Relaxed crystal structures

VRe2C2 (Cmcm), relaxed in r2SCAN:
{"group": "Cmcm", "cell": {"a": 2.86, "b": 9.625, "c": 7.725}, "sites": [["V", "4c", 0, 0.3959, 0.25], ["Re", "8f", 0, 0.1484, 0.0772], ["C", "4c", 0, 0.7426, 0.25], ["C", "4b", 0, 0.5, 0]]}

VMo2C2 (Cmcm), relaxed in r2SCAN:
{"group": "Cmcm", "cell": {"a": 3.011, "b": 9.773, "c": 7.327}, "sites": [["V", "4c", 0, 0.4055, 0.25], ["Mo", "8f", 0, 0.1417, 0.0705], ["C", "4c", 0, 0.7671, 0.25], ["C", "4b", 0, 0.5, 0]]}

Ta2VC2 (R-3m), relaxed in r2SCAN:
{"group": "R-3m", "cell": {"a": 3.084, "c": 21.633}, "sites": [["V", "3a", 0, 0, 0], ["Ta", "6c", 0, 0, 0.2233], ["C", "6c", 0, 0, 0.3885]]}

BeB2C2 (P3m1), relaxed in r2SCAN:
{"group": "P3m1", "cell": {"a": 2.71, "c": 6.345}, "sites": [["Be", "1a", 0, 0, 0], ["C", "1a", 0, 0, 0.2707], ["B", "1b", "1/3", "2/3", 0.2828], ["C", "1b", "1/3", "2/3", 0.8003], ["B", "1c", "2/3", "1/3", 0.778]]}

BeB2C2 (P-4n2), relaxed in r2SCAN:
{"group": "P-4n2", "cell": {"a": 4.736, "c": 2.791}, "sites": [["Be", "2a", 0, 0, 0], ["C", "4g", 0.293, 0.793, 0.25], ["B", "4f", 0.3469, 0.1531, 0.25]]}
